Relaxed structures: Fd-3m Si(111) on P63/mmc Al5C3N(0001)

3 cells of Si(111) on 4 of Al5C3N(0001), with [11-2] along [11-20]; the film is strained by −0.1% and −0.1% in the plane and +0.1% along its normal. The learned potential PET-MAD placed the film on the substrate, for up to three pairs of terminations. DFT then relaxed up to 6 Å on each side of the interface, with the rest of the substrate held and the rest of the film rigid, and the same atoms of each slab alone.

The interface (Al40C24H3N8Si48), relaxed in r2SCAN+rVV10:
123
Lattice="6.6445 0 0 -3.3223 5.7543 0 0 0 60.48" pbc="T T F"
N -1.659 2.874 7.539
N 1.663 2.874 7.539
N -3.32 5.751 7.539
N 0.002 5.751 7.539
Al 1.663 0.956 7.678
Al 4.985 0.956 7.678
Al 0.001 3.833 7.678
Al 3.324 3.833 7.678
Al 1.662 2.873 9.569
Al 4.985 2.873 9.569
Al 0.001 5.75 9.569
Al 3.324 5.75 9.569
C 1.663 0.955 9.889
C 4.985 0.955 9.889
C 0.002 3.832 9.889
C 3.324 3.832 9.889
Al 1.661 0.959 11.801
Al 4.984 0.959 11.801
Al 0 3.836 11.801
Al 3.322 3.836 11.801
C 0 0 12.791
C 3.322 0 12.791
C -1.661 2.877 12.791
C 1.661 2.877 12.791
Al 0 1.918 13.782
Al 3.322 1.918 13.782
Al -1.661 4.795 13.782
Al 1.661 4.795 13.782
C 0 1.918 15.698
C 3.322 1.918 15.698
C -1.661 4.795 15.698
C 1.661 4.795 15.698
Al 0 0 15.99
Al 3.322 0 15.99
Al -1.661 2.877 15.99
Al 1.661 2.877 15.99
N 0 0 17.98
N 3.322 0 17.98
Al 0 1.918 17.98
Al 3.322 1.918 17.98
N -1.661 2.877 17.98
N 1.661 2.877 17.98
Al -1.661 4.795 17.98
Al 1.661 4.795 17.98
Al 0 0 19.97
Al 3.322 0 19.97
Al -1.661 2.877 19.97
Al 1.661 2.877 19.97
C 0 1.918 20.262
C 3.322 1.918 20.262
C -1.661 4.795 20.262
C 1.661 4.795 20.262
Al -0.001 1.919 22.196
Al 3.321 1.944 22.175
Al -1.684 4.782 22.175
Al 1.683 4.783 22.175
C 3.321 0 23.111
C 1.691 2.895 23.19
C 4.952 2.896 23.189
C 3.321 5.72 23.189
Al 1.684 0.943 24.135
Al 4.955 0.948 24.135
Al 0.001 3.866 24.135
Al 3.321 3.837 24.292
C 1.677 0.943 26.015
C 4.956 0.953 26.015
C 0.003 3.862 26.015
Al 3.32 0.001 26.473
Al -0.011 0.151 26.472
Al -1.53 2.81 26.474
Al 1.534 2.798 26.469
C 3.32 3.838 26.477
Si 3.315 3.837 28.451
Si -0.01 1.918 28.818
Si 3.313 0.001 28.934
Si 2.221 1.964 29.51
Si -1.163 3.829 29.51
Si 2.236 5.719 29.51
Si 2.214 1.958 31.87
Si -1.153 3.825 31.87
Si 2.236 5.729 31.87
Si 1.116 0.017 32.649
Si 4.426 1.897 32.648
Si 1.077 3.844 32.649
Si 1.099 0.002 35.005
Si 4.421 1.92 35.005
Si 1.099 3.838 35.005
Si 3.314 0.002 35.79
Si -0.008 1.92 35.79
Si 3.314 3.838 35.79
Si 3.314 0.002 38.144
Si -0.008 1.92 38.144
Si 3.314 3.838 38.144
Si 5.529 0.002 38.929
Si 2.206 1.92 38.929
Si -1.116 3.838 38.929
Si 5.529 0.002 41.283
Si 2.206 1.92 41.283
Si -1.116 3.838 41.283
Si 1.099 0.002 42.067
Si 4.421 1.92 42.067
Si 1.099 3.838 42.067
Si 1.099 0.002 44.421
Si 4.421 1.92 44.421
Si 1.099 3.838 44.421
Si 3.314 0.002 45.206
Si -0.008 1.92 45.206
Si 3.314 3.838 45.206
Si 3.319 0.005 47.554
Si -0.003 1.923 47.554
Si 3.319 3.841 47.554
Si 5.534 0.005 48.336
Si 2.212 1.923 48.336
Si -1.11 3.841 48.336
Si 5.536 0.011 50.686
Si 2.213 1.929 50.686
Si -1.109 3.847 50.686
Si 1.107 0.011 51.441
Si 4.429 1.929 51.441
Si 1.107 3.847 51.441
H 1.11 0.013 52.936
H 4.432 1.931 52.936
H 1.11 3.849 52.936

The strained slab of Fd-3m Si(111) alone (H3Si48), relaxed in r2SCAN+rVV10:
51
Lattice="6.6445 0 0 -3.3223 5.7543 0 0 0 38.4" pbc="T T F"
Si 3.306 0 7.189
Si -0.016 1.918 7.186
Si 3.306 3.836 7.186
Si 5.521 0.001 7.798
Si 2.199 1.919 7.798
Si -1.124 3.837 7.798
Si 2.206 1.916 10.175
Si -1.117 3.835 10.175
Si 2.205 5.752 10.175
Si 4.421 1.917 10.95
Si 1.098 3.834 10.95
Si -2.224 5.754 10.95
Si 4.423 1.917 13.311
Si 1.1 3.835 13.311
Si -2.222 5.753 13.311
Si -0.007 1.917 14.096
Si 3.315 3.835 14.096
Si -0.007 5.753 14.096
Si -0.007 1.917 16.45
Si 3.315 3.835 16.45
Si -0.007 5.753 16.45
Si 2.208 1.917 17.234
Si -1.115 3.835 17.234
Si 2.208 5.753 17.234
Si 2.208 1.917 19.588
Si -1.115 3.835 19.588
Si 2.208 5.753 19.588
Si 4.423 1.917 20.373
Si 1.1 3.835 20.373
Si -2.222 5.753 20.373
Si 4.423 1.917 22.727
Si 1.1 3.835 22.727
Si -2.222 5.753 22.727
Si -0.007 1.917 23.512
Si 3.315 3.835 23.512
Si -0.007 5.753 23.512
Si 3.32 0.002 25.86
Si -0.002 1.92 25.86
Si 3.32 3.838 25.86
Si 5.536 0.002 26.642
Si 2.213 1.92 26.642
Si -1.109 3.838 26.642
Si 5.537 0.008 28.991
Si 2.215 1.926 28.991
Si -1.108 3.844 28.991
Si 1.108 0.008 29.747
Si 4.43 1.926 29.747
Si 1.108 3.844 29.747
H 1.111 0.009 31.242
H 4.434 1.928 31.242
H 1.111 3.846 31.242

The interface (Al40C24H3N8Si48), relaxed in r2SCAN+rVV10:
123
Lattice="6.6445 0 0 -3.3223 5.7543 0 0 0 60.48" pbc="T T F"
Al 1.66 2.876 7.431
Al 4.983 2.876 7.431
Al -0.001 5.753 7.431
Al 3.322 5.753 7.431
C 0 1.917 7.674
C 3.322 1.917 7.674
C -1.662 4.794 7.674
C 1.661 4.794 7.674
Al 0.003 1.916 9.616
Al 3.326 1.916 9.616
Al -1.658 4.793 9.616
Al 1.665 4.793 9.616
C -1.66 2.875 10.622
C 1.662 2.875 10.622
C -3.322 5.753 10.622
C 0.001 5.753 10.622
Al 1.661 0.958 11.607
Al 4.984 0.958 11.607
Al 0 3.835 11.607
Al 3.323 3.835 11.607
C 1.661 0.959 13.521
C 4.983 0.959 13.521
C 0 3.836 13.521
C 3.322 3.836 13.521
Al 0 0 13.813
Al 3.322 0 13.813
Al -1.661 2.877 13.813
Al 1.661 2.877 13.813
N 0 0 15.803
N 3.322 0 15.803
Al 1.661 0.959 15.803
Al 4.983 0.959 15.803
N -1.661 2.877 15.803
N 1.661 2.877 15.803
Al 0 3.836 15.803
Al 3.322 3.836 15.803
Al 0 0 17.793
Al 3.322 0 17.793
Al -1.661 2.877 17.793
Al 1.661 2.877 17.793
C 1.661 0.959 18.085
C 4.983 0.959 18.085
C 0 3.836 18.085
C 3.322 3.836 18.085
Al 1.661 0.959 20.001
Al 4.983 0.959 20.001
Al 0 3.836 20.001
Al 3.322 3.836 20.001
C 0 0 20.992
C 3.322 0 20.992
C -1.661 2.877 20.992
C 1.661 2.877 20.992
Al 3.323 1.918 21.942
Al -0.001 1.948 22.009
Al -1.635 4.781 22.009
Al 1.636 4.78 22.009
C 3.323 1.918 23.793
Al 0 0 23.987
C -0.002 1.912 23.953
C -1.665 4.8 23.953
C 1.668 4.796 23.953
Al 3.325 0.073 24.271
Al 1.724 2.838 24.271
Al 4.919 2.843 24.271
N 3.327 0.005 26.214
Al -0.003 1.962 26.162
N 1.663 2.871 26.215
N 4.977 2.878 26.214
Al -1.62 4.776 26.161
Al 1.625 4.77 26.162
Al 3.323 1.918 26.606
N 0.001 0 26.759
Si 0.003 0.001 28.657
Si 3.323 1.919 29.011
Si 0.003 3.835 29.009
Si -1.087 1.884 29.635
Si 2.237 3.872 29.636
Si -1.143 5.753 29.636
Si -1.075 1.895 31.996
Si 2.224 3.874 31.997
Si -1.14 5.742 31.997
Si 4.412 0.007 32.777
Si 1.126 1.934 32.778
Si 4.438 3.816 32.778
Si 4.434 0.001 35.133
Si 1.111 1.919 35.133
Si -2.211 3.837 35.133
Si 0.004 0.001 35.918
Si 3.326 1.919 35.918
Si 0.004 3.837 35.918
Si 0.004 0.001 38.272
Si 3.326 1.919 38.272
Si 0.004 3.837 38.272
Si 2.219 0.001 39.057
Si -1.103 1.919 39.057
Si 2.219 3.837 39.057
Si 2.219 0.001 41.41
Si -1.103 1.919 41.41
Si 2.219 3.837 41.41
Si 4.434 0.001 42.195
Si 1.111 1.919 42.195
Si -2.211 3.837 42.195
Si 4.434 0.001 44.549
Si 1.111 1.919 44.549
Si -2.211 3.837 44.549
Si 0.004 0.001 45.334
Si 3.326 1.919 45.334
Si 0.004 3.837 45.334
Si 0.009 0.004 47.682
Si 3.331 1.922 47.682
Si 0.009 3.84 47.682
Si 2.224 0.004 48.464
Si -1.098 1.922 48.464
Si 2.224 3.841 48.464
Si 2.226 0.01 50.814
Si -1.097 1.928 50.814
Si 2.226 3.846 50.814
Si 4.441 0.01 51.569
Si 1.119 1.928 51.569
Si -2.203 3.846 51.569
H 4.445 0.012 53.064
H 1.122 1.93 53.064
H -2.2 3.848 53.064
